Relaxed structures from a DFT study of O at the coincidence interface of Rh(111) with O-terminated α-quartz SiO2(0001)

They can include metastable forms and reference structures, such as a clean host or a free molecule. Learned potentials proposed many of the starting structures, and made any amorphous part.

A periodic cell (O49Rh91Si20), relaxed in r2SCAN with the first 25 atoms held:
160
Lattice="9.4058 2.3273 0 -6.7184 6.982 0 1.2485 0.1723 25.9086" pbc="T T T"
Si 6.759 2.801 22.11
Si -1.368 5.138 22.058
Si 3.538 5.823 22.062
Si 2.086 1.313 22.208
O 3.373 4.377 22.746
O -1.417 3.805 22.944
O 6.399 4.162 22.872
O -1.533 6.417 23.088
O -4.511 6.906 23.083
O 6.554 1.607 23.213
O 1.36 2.375 23.244
O 3.611 6.901 23.314
Rh -2.983 6.443 24.559
Rh 3.714 4.147 24.734
Rh -0.254 1.803 24.829
Rh 5.121 1.808 24.815
Rh 1.062 4.144 24.845
Rh 6.403 4.155 24.824
Rh -0.327 6.392 24.82
Rh 5.032 6.444 24.834
Rh 1.053 8.769 24.837
Rh 3.719 8.832 24.817
Rh 2.431 1.874 24.937
Rh -1.655 4.065 24.865
Rh 2.333 6.461 24.858
Rh 2.51 0.88 1.05
Rh 3.828 3.21 1.039
Rh 6.524 3.218 1.039
Rh -0.214 5.525 1.033
Rh 5.144 5.536 1.049
Rh 1.156 7.872 1.049
Rh -0.191 0.863 1.11
Rh -1.559 3.211 1.11
Rh 1.161 3.217 1.113
Rh -2.92 5.535 1.052
Rh 2.483 5.529 1.116
Rh -1.543 7.848 1.12
Rh 3.846 7.868 1.06
Rh 7.862 2.417 3.248
Rh -4.23 4.763 3.243
Rh -0.198 2.423 3.278
Rh 2.493 2.421 3.26
Rh 5.184 2.421 3.283
Rh -1.552 4.745 3.281
Rh 3.836 4.748 3.261
Rh 6.526 4.746 3.268
Rh 1.144 4.756 3.277
Rh -5.569 7.075 3.263
Rh -2.875 7.078 3.291
Rh -0.2 7.07 3.257
Rh 2.49 7.073 3.292
Rh 1.154 1.659 5.468
Rh 3.839 1.661 5.483
Rh 6.522 1.658 5.469
Rh -2.889 3.993 5.462
Rh -0.182 3.987 5.468
Rh 2.5 3.987 5.462
Rh 5.179 3.987 5.461
Rh 7.864 3.974 5.473
Rh -4.23 6.317 5.471
Rh -1.534 6.312 5.464
Rh 1.161 6.321 5.471
Rh 3.835 6.315 5.474
Rh 2.495 8.641 5.471
Rh -1.534 3.227 7.629
Rh 5.19 5.548 7.638
Rh -0.182 5.561 7.638
Rh -0.186 0.897 7.661
Rh 2.494 0.895 7.678
Rh 1.139 3.232 7.662
Rh 3.836 3.219 7.682
Rh 6.533 3.219 7.672
Rh -2.876 5.539 7.663
Rh 2.499 5.543 7.708
Rh -1.537 7.879 7.686
Rh 1.162 7.879 7.667
Rh 3.839 7.875 7.689
Rh -0.213 2.424 9.839
Rh 2.504 2.45 9.843
Rh -1.516 4.723 9.842
Rh 6.519 4.74 9.846
Rh -0.194 7.1 9.822
Rh 5.194 7.114 9.837
Rh 5.149 2.438 9.889
Rh 7.854 2.411 9.906
Rh 1.181 4.777 9.892
Rh 3.825 4.762 9.875
Rh -5.548 7.092 9.884
Rh -2.882 7.115 9.855
Rh 2.51 7.091 9.939
Rh -2.836 4.007 11.936
Rh -1.512 6.27 11.89
Rh 6.418 1.668 12.012
Rh 1.125 1.76 11.958
Rh -0.162 4.014 12.021
Rh 5.211 3.979 11.962
Rh 7.891 4.002 12.008
Rh 3.903 6.413 12.037
Rh 2.485 8.656 12.045
Rh 1.114 6.42 12.075
Rh 2.502 4.115 12.161
Rh -4.118 6.338 12.17
O 2.613 1.138 12.81
O 3.969 3.523 13.539
O 5.498 5.905 13.63
O 5.367 1.354 13.782
O 1.211 4.015 13.779
O 7.996 4.101 13.961
O 2.71 8.788 13.979
O 0.497 6.527 14.125
O -3.595 6.109 14.299
Rh -1.539 6.457 14.331
Si 4.471 2.445 14.638
Si 8.903 3.08 14.831
Si -3.522 4.57 14.844
Si 1.256 5.268 14.832
O -1.904 4.606 15.306
O 2.733 5.747 15.27
O 0.746 1.582 15.459
O 3.36 1.709 15.549
O 5.494 3.171 15.67
O 8.041 2.522 16.084
O 0.5 4.838 16.205
O 5.091 6.441 16.157
Si 2.016 1.484 16.43
Si 3.584 6.05 16.613
Si 6.578 2.587 16.724
Si -1.002 4.577 16.712
O -4.744 7.051 17.228
O -0.584 8.076 17.16
O -1.206 3.133 17.352
O 3.559 4.739 17.535
O 3.054 7.298 17.488
O 1.967 2.631 17.564
O -1.449 5.736 17.749
O 6.595 3.512 18.046
Si 3.782 8.51 18.283
Si -0.948 7.139 18.422
Si 2.632 3.787 18.454
Si 7.318 4.848 18.57
O 9.311 2.352 19.008
O 6.205 5.911 18.986
O 1.435 4.6 19.162
O -2.132 7.798 19.302
O 0.342 6.929 19.374
O 4.757 7.986 19.455
O 3.585 3.213 19.606
O 8.296 4.582 19.827
Si 1.066 5.756 20.226
Si 5.687 6.882 20.157
Si 9.109 3.273 20.323
Si 4.382 2.043 20.352
O 5.819 2.582 20.818
O 1.173 1.282 20.881
O -2.494 5.277 20.91
O 2.364 6.276 21.026
O 4.897 5.987 21.223
O 0.064 5.19 21.337
O 8.279 2.628 21.547
O 3.577 1.604 21.68

A slab (O49Rh92Si20, net moment 4.7 μB), relaxed in r2SCAN with the first 25 atoms held:
161
Lattice="9.4058 2.3273 0 -6.7184 6.982 0 0 0 39.36" pbc="T T F"
Si 6.759 2.801 15.211
Si -1.368 5.138 15.159
Si 3.538 5.823 15.162
Si 2.086 1.313 15.308
O 3.373 4.377 15.846
O -1.417 3.805 16.044
O 6.399 4.162 15.973
O -1.533 6.417 16.189
O -4.511 6.906 16.183
O 1.36 2.375 16.344
O -0.164 8.589 16.314
O 3.611 6.901 16.414
Rh -2.983 6.443 17.659
Rh 3.714 4.147 17.835
Rh -0.254 1.803 17.93
Rh 5.121 1.808 17.916
Rh 1.062 4.144 17.946
Rh 6.403 4.155 17.924
Rh -0.327 6.392 17.92
Rh 5.032 6.444 17.935
Rh -5.687 6.505 17.917
Rh 1.053 8.769 17.938
Rh 2.431 1.874 18.037
Rh -1.655 4.065 17.965
Rh 2.333 6.461 17.959
O -1.009 1.523 6.526
O 3.76 2.566 6.522
O -4.143 4.892 6.539
O 0.379 6.107 6.5
O 3.199 3.738 7.468
O -4.699 6.041 7.516
O -0.065 7.269 7.524
O -1.518 2.645 7.562
Si 0.859 6.035 8.043
Si -0.591 1.414 8.087
Si 4.126 2.559 8.098
Si -3.8 4.827 8.119
O 2.369 6.276 8.49
O 0.897 1.685 8.585
O 5.585 2.907 8.636
O -2.351 5.137 8.698
O 3.456 1.509 9.122
O 8.156 2.641 9.067
O 0.231 5.002 9.107
O 4.898 6.103 9.116
Si 1.97 1.363 9.742
Si 6.691 2.544 9.748
Si 3.395 5.959 9.691
Si -1.219 4.814 9.792
O 3.217 4.477 10.315
O -4.935 6.85 10.319
O -0.269 8.047 10.334
O -1.294 3.297 10.352
O 3.126 7.009 10.892
O 1.786 2.4 10.974
O 6.607 3.579 10.986
O -1.405 5.821 11.044
Si -5.677 6.041 11.51
Si -2.097 2.579 11.568
Si 2.479 3.736 11.559
Si -0.883 7.244 11.599
O -3.242 3.576 12.083
O 1.358 4.684 12.22
O 2.533 9.227 12.166
O -2.122 8.007 12.301
O 3.556 3.38 12.707
O -4.617 5.713 12.671
O 0.303 7.035 12.677
O -1.086 2.245 12.791
Si -3.703 4.544 13.283
Si -0.312 0.956 13.398
Si 4.353 2.175 13.425
Si 1.047 5.783 13.367
O 5.796 2.666 13.923
O 1.147 1.295 13.987
O -2.453 5.268 13.987
O 2.384 6.27 14.119
O 4.922 5.984 14.359
O 0.096 5.159 14.495
O 8.267 2.673 14.641
O 3.553 1.639 14.726
Rh 5.074 3.373 20.045
Rh 7.77 3.383 20.047
Rh 1.03 5.691 20.043
Rh 1.056 1.027 20.12
Rh 3.757 1.039 20.054
Rh -3.014 3.374 20.058
Rh -0.313 3.373 20.117
Rh 2.403 3.379 20.121
Rh -4.314 5.701 20.071
Rh -1.671 5.696 20.061
Rh 3.727 5.69 20.123
Rh -0.295 8.009 20.127
Rh 2.403 8.039 20.059
Rh -1.639 2.573 22.276
Rh 1.047 2.578 22.29
Rh 3.737 2.573 22.259
Rh 6.426 2.576 22.284
Rh 9.106 2.571 22.26
Rh -2.987 4.916 22.252
Rh -0.307 4.901 22.292
Rh 2.388 4.91 22.282
Rh 5.078 4.901 22.267
Rh -4.326 7.227 22.268
Rh -1.629 7.232 22.292
Rh 1.044 7.225 22.276
Rh 3.732 7.227 22.297
Rh -0.297 1.801 24.471
Rh 2.397 1.797 24.477
Rh 5.077 1.798 24.479
Rh -1.648 4.13 24.472
Rh 1.042 4.129 24.476
Rh 3.736 4.121 24.465
Rh 6.419 4.129 24.466
Rh -5.669 6.455 24.471
Rh -2.984 6.454 24.472
Rh -0.3 6.455 24.486
Rh 2.392 6.458 24.478
Rh 5.081 6.453 24.473
Rh 1.043 8.788 24.477
Rh 1.042 1.032 26.671
Rh 3.734 1.026 26.678
Rh -2.987 3.354 26.663
Rh -0.289 3.352 26.681
Rh 2.389 3.362 26.664
Rh 5.075 3.353 26.675
Rh 7.768 3.351 26.672
Rh -4.33 5.683 26.676
Rh -1.636 5.677 26.685
Rh 1.05 5.688 26.675
Rh 3.735 5.681 26.681
Rh -0.295 8.01 26.693
Rh 2.399 8.013 26.668
Rh -1.64 2.586 28.824
Rh 2.396 4.902 28.84
Rh 3.738 7.239 28.846
Rh 1.047 2.573 28.865
Rh 3.739 2.574 28.852
Rh 6.422 2.587 28.872
Rh 9.095 2.589 28.861
Rh -2.975 4.901 28.863
Rh -0.304 4.898 28.87
Rh 5.097 4.904 28.859
Rh -4.323 7.235 28.854
Rh -1.642 7.229 28.872
Rh 1.042 7.233 28.851
Rh 2.387 1.8 31.017
Rh 5.067 1.895 31.044
Rh 1.097 4.145 31
Rh 3.742 4.136 31.011
Rh -3.067 6.406 31.04
Rh -0.21 6.406 31.041
Rh -5.684 6.468 31.01
Rh 2.398 6.457 31.005
Rh 5.029 6.472 30.999
Rh 1.046 8.744 31.006
Rh -0.25 1.786 31.092
Rh 6.393 4.114 31.097
Rh -1.638 4.17 31.103
O -1.627 2.573 32.264
Rh -1.64 7.232 32.862

A slab (O49Rh92Si20, net moment 4.4 μB), relaxed in r2SCAN with the first 25 atoms held:
161
Lattice="9.4058 2.3273 0 -6.7184 6.982 0 0 0 39.36" pbc="T T F"
Si 6.759 2.801 15.211
Si -1.368 5.138 15.159
Si 3.538 5.823 15.162
Si 2.086 1.313 15.308
O 3.373 4.377 15.846
O -1.417 3.805 16.044
O 6.399 4.162 15.973
O -1.533 6.417 16.189
O -4.511 6.906 16.183
O 1.36 2.375 16.344
O -0.164 8.589 16.314
O 3.611 6.901 16.414
Rh -2.983 6.443 17.659
Rh 3.714 4.147 17.835
Rh -0.254 1.803 17.93
Rh 5.121 1.808 17.916
Rh 1.062 4.144 17.946
Rh 6.403 4.155 17.924
Rh -0.327 6.392 17.92
Rh 5.032 6.444 17.935
Rh -5.687 6.505 17.917
Rh 1.053 8.769 17.938
Rh 2.431 1.874 18.037
Rh -1.655 4.065 17.965
Rh 2.333 6.461 17.959
O -1.005 1.521 6.525
O 3.761 2.567 6.522
O -4.149 4.9 6.542
O 0.379 6.112 6.501
O 3.199 3.739 7.468
O -4.703 6.047 7.523
O -0.065 7.273 7.526
O -1.516 2.644 7.559
Si 0.858 6.038 8.044
Si -0.59 1.413 8.086
Si 4.127 2.56 8.099
Si -3.802 4.832 8.121
O 2.369 6.277 8.491
O 0.897 1.686 8.587
O 5.585 2.909 8.636
O -2.351 5.137 8.696
O 3.457 1.51 9.123
O 8.157 2.642 9.067
O 0.23 5.004 9.106
O 4.898 6.105 9.116
Si 1.971 1.363 9.743
Si 6.691 2.545 9.748
Si 3.395 5.96 9.691
Si -1.22 4.815 9.792
O 3.218 4.479 10.315
O -4.933 6.851 10.32
O -0.269 8.048 10.335
O -1.294 3.298 10.352
O 3.126 7.011 10.892
O 1.787 2.401 10.976
O 6.607 3.58 10.986
O -1.406 5.823 11.043
Si -5.677 6.043 11.511
Si -2.097 2.581 11.568
Si 2.479 3.738 11.56
Si -0.884 7.245 11.599
O -3.243 3.577 12.082
O 1.358 4.685 12.22
O 2.532 9.229 12.166
O -2.123 8.009 12.301
O 3.556 3.382 12.709
O -4.618 5.714 12.673
O 0.302 7.035 12.678
O -1.087 2.247 12.791
Si -3.703 4.544 13.283
Si -0.313 0.958 13.398
Si 4.353 2.175 13.425
Si 1.047 5.783 13.367
O 5.796 2.666 13.923
O 1.147 1.296 13.987
O -2.453 5.268 13.987
O 2.384 6.271 14.119
O 4.922 5.984 14.36
O 0.096 5.159 14.495
O 8.267 2.674 14.641
O 3.553 1.639 14.726
Rh 5.075 3.373 20.046
Rh 7.77 3.383 20.048
Rh 1.029 5.691 20.043
Rh 1.055 1.027 20.119
Rh 3.757 1.04 20.054
Rh -3.013 3.373 20.058
Rh -0.314 3.372 20.118
Rh 2.403 3.378 20.121
Rh -4.314 5.701 20.071
Rh -1.672 5.696 20.061
Rh 3.727 5.69 20.122
Rh -0.296 8.009 20.128
Rh 2.403 8.039 20.06
Rh -1.64 2.573 22.279
Rh 1.047 2.58 22.293
Rh 3.738 2.572 22.258
Rh 6.425 2.576 22.286
Rh 9.105 2.572 22.259
Rh -2.987 4.915 22.252
Rh -0.308 4.9 22.289
Rh 2.388 4.909 22.278
Rh 5.076 4.9 22.269
Rh -4.328 7.229 22.269
Rh -1.629 7.231 22.292
Rh 1.044 7.224 22.279
Rh 3.732 7.228 22.295
Rh -0.298 1.799 24.475
Rh 2.395 1.793 24.479
Rh 5.078 1.797 24.48
Rh -1.649 4.13 24.472
Rh 1.039 4.131 24.475
Rh 3.739 4.119 24.463
Rh 6.42 4.128 24.471
Rh -5.67 6.455 24.47
Rh -2.984 6.454 24.471
Rh -0.302 6.458 24.486
Rh 2.393 6.462 24.473
Rh 5.082 6.455 24.475
Rh 1.044 8.785 24.479
Rh 2.396 3.369 26.649
Rh 1.043 1.036 26.675
Rh 3.733 1.028 26.677
Rh -2.989 3.35 26.671
Rh -0.292 3.348 26.689
Rh 5.073 3.357 26.683
Rh 7.765 3.356 26.675
Rh -4.331 5.679 26.678
Rh -1.635 5.677 26.682
Rh 1.047 5.673 26.659
Rh 3.725 5.688 26.665
Rh -0.29 8.009 26.704
Rh 2.395 8.013 26.676
Rh 9.103 2.581 28.846
Rh 2.393 4.906 28.838
Rh 3.739 7.23 28.849
Rh -1.642 2.585 28.853
Rh 1.041 2.572 28.875
Rh 3.73 2.574 28.852
Rh 6.419 2.578 28.864
Rh -2.98 4.906 28.852
Rh -0.293 4.915 28.86
Rh 5.092 4.893 28.871
Rh -4.324 7.234 28.854
Rh -1.638 7.233 28.866
Rh 1.052 7.25 28.879
Rh 2.363 1.805 31.011
Rh 5.024 1.846 31.039
Rh 1.047 4.116 31.006
Rh 3.739 4.132 31.005
Rh -1.636 4.187 31.016
Rh -5.639 6.427 31.004
Rh -3.063 6.408 31.036
Rh -0.198 6.425 31.038
Rh 5.081 6.429 31.008
Rh 2.403 6.461 31.005
Rh -0.273 1.826 31.097
Rh 6.398 4.144 31.104
Rh 1.058 8.761 31.11
O 7.779 3.368 32.304
Rh -1.644 7.191 32.877

A slab (O49Rh92Si20, net moment 3.8 μB), relaxed in r2SCAN with the first 25 atoms held:
161
Lattice="9.4058 2.3273 0 -6.7184 6.982 0 0 0 39.36" pbc="T T F"
Si 6.759 2.801 15.211
Si -1.368 5.138 15.159
Si 3.538 5.823 15.162
Si 2.086 1.313 15.308
O 3.373 4.377 15.846
O -1.417 3.805 16.044
O 6.399 4.162 15.973
O -1.533 6.417 16.189
O -4.511 6.906 16.183
O 1.36 2.375 16.344
O -0.164 8.589 16.314
O 3.611 6.901 16.414
Rh -2.983 6.443 17.659
Rh 3.714 4.147 17.835
Rh -0.254 1.803 17.93
Rh 5.121 1.808 17.916
Rh 1.062 4.144 17.946
Rh 6.403 4.155 17.924
Rh -0.327 6.392 17.92
Rh 5.032 6.444 17.935
Rh -5.687 6.505 17.917
Rh 1.053 8.769 17.938
Rh 2.431 1.874 18.037
Rh -1.655 4.065 17.965
Rh 2.333 6.461 17.959
O -1.007 1.522 6.525
O 3.76 2.567 6.522
O -4.147 4.896 6.54
O 0.38 6.109 6.5
O 3.198 3.739 7.469
O -4.701 6.044 7.519
O -0.065 7.27 7.524
O -1.517 2.644 7.56
Si 0.859 6.036 8.043
Si -0.591 1.413 8.086
Si 4.126 2.56 8.099
Si -3.801 4.829 8.12
O 2.369 6.277 8.49
O 0.897 1.685 8.586
O 5.585 2.908 8.636
O -2.351 5.136 8.696
O 3.456 1.51 9.122
O 8.156 2.641 9.066
O 0.23 5.002 9.106
O 4.898 6.104 9.116
Si 1.97 1.363 9.742
Si 6.691 2.545 9.748
Si 3.395 5.959 9.691
Si -1.219 4.814 9.791
O 3.217 4.478 10.315
O -4.935 6.85 10.319
O -0.269 8.047 10.334
O -1.294 3.297 10.351
O 3.126 7.01 10.892
O 1.786 2.4 10.975
O 6.607 3.579 10.986
O -1.406 5.822 11.043
Si -5.677 6.042 11.511
Si -2.097 2.58 11.568
Si 2.479 3.736 11.56
Si -0.883 7.244 11.598
O -3.243 3.576 12.082
O 1.358 4.684 12.221
O 2.532 9.227 12.166
O -2.122 8.008 12.301
O 3.556 3.381 12.708
O -4.617 5.713 12.672
O 0.302 7.034 12.677
O -1.086 2.245 12.791
Si -3.703 4.544 13.283
Si -0.312 0.957 13.398
Si 4.353 2.175 13.425
Si 1.047 5.782 13.367
O 5.796 2.666 13.923
O 1.147 1.295 13.987
O -2.453 5.268 13.987
O 2.384 6.27 14.119
O 4.922 5.984 14.36
O 0.096 5.159 14.495
O 8.267 2.674 14.641
O 3.553 1.639 14.726
Rh 5.075 3.371 20.045
Rh 7.771 3.384 20.047
Rh 1.03 5.691 20.044
Rh 1.055 1.028 20.119
Rh 3.757 1.04 20.055
Rh -3.015 3.374 20.058
Rh -0.312 3.374 20.118
Rh 2.403 3.379 20.122
Rh -4.314 5.701 20.071
Rh -1.671 5.696 20.062
Rh 3.726 5.69 20.123
Rh -0.295 8.008 20.128
Rh 2.403 8.038 20.06
Rh -1.638 2.572 22.274
Rh 1.049 2.577 22.294
Rh 3.738 2.573 22.259
Rh 6.425 2.575 22.283
Rh 9.104 2.571 22.257
Rh -2.987 4.915 22.252
Rh -0.306 4.899 22.291
Rh 2.389 4.91 22.283
Rh 5.077 4.901 22.264
Rh -4.327 7.228 22.266
Rh -1.63 7.229 22.298
Rh 1.041 7.224 22.276
Rh 3.732 7.229 22.3
Rh -0.298 1.805 24.471
Rh 2.399 1.801 24.475
Rh 5.081 1.797 24.481
Rh -1.647 4.129 24.472
Rh 1.045 4.132 24.48
Rh 3.736 4.122 24.465
Rh 6.418 4.127 24.464
Rh -2.982 6.45 24.472
Rh -5.674 6.454 24.473
Rh -0.297 6.452 24.488
Rh 2.39 6.456 24.48
Rh 5.075 6.45 24.475
Rh 1.044 8.782 24.475
Rh 1.044 1.016 26.654
Rh 3.725 1.031 26.665
Rh -2.981 3.346 26.656
Rh -0.291 3.346 26.692
Rh 2.383 3.356 26.68
Rh 5.075 3.352 26.672
Rh 7.773 3.355 26.663
Rh -4.316 5.683 26.663
Rh -1.635 5.68 26.692
Rh 1.047 5.685 26.681
Rh 3.737 5.684 26.691
Rh -0.296 8.011 26.704
Rh 2.399 8.011 26.681
Rh -1.639 2.587 28.848
Rh 9.108 2.584 28.845
Rh -2.986 4.907 28.846
Rh 2.391 4.906 28.847
Rh 5.079 4.905 28.845
Rh -4.325 7.23 28.847
Rh 1.063 2.588 28.885
Rh 3.74 2.569 28.853
Rh 6.422 2.575 28.855
Rh -0.291 4.91 28.868
Rh -1.632 7.221 28.888
Rh 1.044 7.228 28.864
Rh 3.72 7.229 28.875
Rh -0.284 1.823 31.005
Rh 2.392 1.804 31.028
Rh 5.094 1.883 31.021
Rh -1.696 4.099 31.007
Rh 3.769 4.118 31.006
Rh 6.429 4.137 31.008
Rh -3.06 6.399 31.016
Rh -5.7 6.453 31.005
Rh 5.049 6.451 31.005
Rh 1.053 8.853 31.009
Rh 1.052 4.102 31.1
Rh 2.403 6.481 31.096
Rh -0.314 6.461 31.162
O 1.093 5.652 32.327
Rh -1.976 7.418 32.937

A slab (O49Rh92Si20, net moment 4.4 μB), relaxed in r2SCAN with the first 25 atoms held:
161
Lattice="9.4058 2.3273 0 -6.7184 6.982 0 0 0 39.36" pbc="T T F"
Si 6.759 2.801 15.211
Si -1.368 5.138 15.159
Si 3.538 5.823 15.162
Si 2.086 1.313 15.308
O 3.373 4.377 15.846
O -1.417 3.805 16.044
O 6.399 4.162 15.973
O -1.533 6.417 16.189
O -4.511 6.906 16.183
O 1.36 2.375 16.344
O -0.164 8.589 16.314
O 3.611 6.901 16.414
Rh -2.983 6.443 17.659
Rh 3.714 4.147 17.835
Rh -0.254 1.803 17.93
Rh 5.121 1.808 17.916
Rh 1.062 4.144 17.946
Rh 6.403 4.155 17.924
Rh -0.327 6.392 17.92
Rh 5.032 6.444 17.935
Rh -5.687 6.505 17.917
Rh 1.053 8.769 17.938
Rh 2.431 1.874 18.037
Rh -1.655 4.065 17.965
Rh 2.333 6.461 17.959
O -1.007 1.522 6.525
O 3.759 2.568 6.522
O -4.148 4.895 6.541
O 0.381 6.107 6.5
O 3.197 3.739 7.47
O -4.701 6.045 7.519
O -0.064 7.269 7.523
O -1.518 2.644 7.56
Si 0.859 6.036 8.043
Si -0.592 1.414 8.086
Si 4.125 2.56 8.098
Si -3.801 4.829 8.12
O 2.369 6.277 8.491
O 0.895 1.686 8.587
O 5.583 2.907 8.636
O -2.351 5.136 8.695
O 3.455 1.508 9.122
O 8.155 2.641 9.065
O 0.23 5.003 9.106
O 4.898 6.105 9.117
Si 1.969 1.363 9.743
Si 6.69 2.544 9.748
Si 3.395 5.959 9.692
Si -1.219 4.814 9.791
O 3.217 4.478 10.316
O -4.936 6.85 10.319
O -0.269 8.047 10.334
O -1.295 3.297 10.351
O 3.126 7.009 10.894
O 1.787 2.4 10.976
O 6.607 3.579 10.986
O -1.407 5.822 11.043
Si -5.677 6.042 11.511
Si -2.098 2.58 11.568
Si 2.479 3.736 11.56
Si -0.884 7.244 11.598
O -3.243 3.576 12.082
O 1.358 4.684 12.22
O 2.532 9.227 12.166
O -2.123 8.008 12.301
O 3.555 3.381 12.709
O -4.617 5.714 12.672
O 0.302 7.034 12.678
O -1.087 2.245 12.791
Si -3.703 4.544 13.283
Si -0.312 0.957 13.398
Si 4.353 2.175 13.425
Si 1.047 5.782 13.368
O 5.796 2.665 13.923
O 1.147 1.295 13.987
O -2.452 5.267 13.986
O 2.384 6.27 14.118
O 4.922 5.985 14.36
O 0.097 5.159 14.496
O 8.267 2.674 14.642
O 3.553 1.639 14.726
Rh 5.075 3.372 20.045
Rh 7.771 3.383 20.047
Rh 1.031 5.692 20.044
Rh 1.057 1.027 20.119
Rh 3.758 1.04 20.055
Rh -3.014 3.374 20.058
Rh -0.312 3.374 20.116
Rh 2.404 3.378 20.122
Rh -4.314 5.702 20.071
Rh -1.671 5.697 20.061
Rh 3.727 5.69 20.123
Rh -0.296 8.01 20.129
Rh 2.404 8.039 20.059
Rh -1.638 2.572 22.274
Rh 1.046 2.577 22.292
Rh 3.738 2.573 22.261
Rh 6.426 2.578 22.288
Rh 9.106 2.57 22.257
Rh -2.985 4.916 22.255
Rh -0.306 4.9 22.29
Rh 2.389 4.909 22.282
Rh 5.078 4.901 22.265
Rh -4.326 7.228 22.269
Rh -1.628 7.233 22.295
Rh 1.043 7.225 22.275
Rh 3.734 7.227 22.296
Rh -0.295 1.797 24.469
Rh 2.398 1.797 24.478
Rh 5.078 1.798 24.483
Rh -1.648 4.132 24.47
Rh 1.048 4.131 24.477
Rh 3.737 4.121 24.466
Rh 6.417 4.128 24.468
Rh -5.667 6.455 24.471
Rh -2.983 6.455 24.474
Rh -0.297 6.454 24.484
Rh 2.393 6.457 24.475
Rh 5.077 6.457 24.476
Rh 1.045 8.782 24.477
Rh 1.042 1.034 26.675
Rh 3.733 1.027 26.675
Rh -2.981 3.346 26.657
Rh -0.305 3.351 26.665
Rh 2.381 3.36 26.673
Rh 5.079 3.353 26.684
Rh 7.773 3.357 26.667
Rh -4.324 5.678 26.689
Rh -1.637 5.676 26.688
Rh 1.048 5.685 26.673
Rh 3.738 5.682 26.682
Rh -0.291 8.018 26.702
Rh 2.4 8.016 26.666
Rh -0.295 4.9 28.85
Rh 2.396 4.904 28.845
Rh -1.644 2.588 28.851
Rh 1.061 2.567 28.869
Rh 3.735 2.573 28.852
Rh 6.402 2.578 28.895
Rh 9.1 2.575 28.851
Rh -2.98 4.929 28.886
Rh 5.085 4.91 28.852
Rh -4.32 7.234 28.855
Rh -1.64 7.234 28.852
Rh 1.051 7.237 28.853
Rh 3.739 7.236 28.854
Rh -0.3 1.803 31.001
Rh -1.633 4.132 31.021
Rh 1.061 4.106 31.005
Rh 6.43 4.142 31.014
Rh 3.737 4.177 31.003
Rh -5.716 6.433 31.002
Rh -0.177 6.388 30.987
Rh 2.415 6.458 31.011
Rh 5.085 6.457 31.014
Rh 1.038 8.787 31.026
Rh 2.323 1.826 31.068
Rh 5.089 1.871 31.105
Rh -3.009 6.414 31.111
O 3.739 1.026 32.385
Rh -1.264 7.07 33.032
